Relaxed surfaces of ScB4Li2Ag11 (P-3m1)

Miller indices refer to the conventional cell with roughly a = 3.0 Å, c = 34.1 Å. A slab's termination, or an adsorbate's site, needn't be the most stable one. Unless it was free, the lattice is the bulk crystal's, which may come from another functional.

A (0001) slab (11 Ag, 4 B, 2 Li and 1 Sc atoms), relaxed in r2SCAN with the first 12 atoms held:
18
Lattice="2.9972 0 0 -1.4986 2.5957 0 0 0 46.8217" pbc="T T F"
B 1.499 0.865 12.507
B 0 1.73 12.51
Li 0 0 14.02
Ag 0 1.73 16.409
Ag 1.499 0.865 18.716
Ag 0 0 21.007
Ag 0 1.73 23.297
Ag 1.499 0.865 25.597
Ag 0 0 27.89
Ag 0 1.73 30.184
Ag 1.499 0.865 32.483
Ag 0 0 34.774
Li 0 0 7.589
B 1.499 0.865 8.975
B 0 1.73 8.974
Sc 0 0 10.758
Ag 0 1.73 37.075
Ag 1.499 0.865 39.364

A (0001) slab (11 Ag, 4 B, 2 Li and 1 Sc atoms), relaxed in r2SCAN with the first 12 atoms held:
18
Lattice="2.9972 0 0 -1.4986 2.5957 0 0 0 46.9031" pbc="T T F"
Ag 0 1.73 12.031
Ag 1.499 0.865 14.33
Ag 0 0 16.624
Ag 0 1.73 18.918
Ag 1.499 0.865 21.217
Ag 0 0 23.508
Ag 0 1.73 25.798
Ag 1.499 0.865 28.105
Li 0 0 30.494
B 1.499 0.865 32.004
B 0 1.73 32.007
Sc 0 0 33.779
Ag 1.499 0.865 7.457
Ag 0 0 9.733
B 1.499 0.865 35.547
B 0 1.73 35.55
Li 0 0 37.057
Ag 0 1.73 39.351
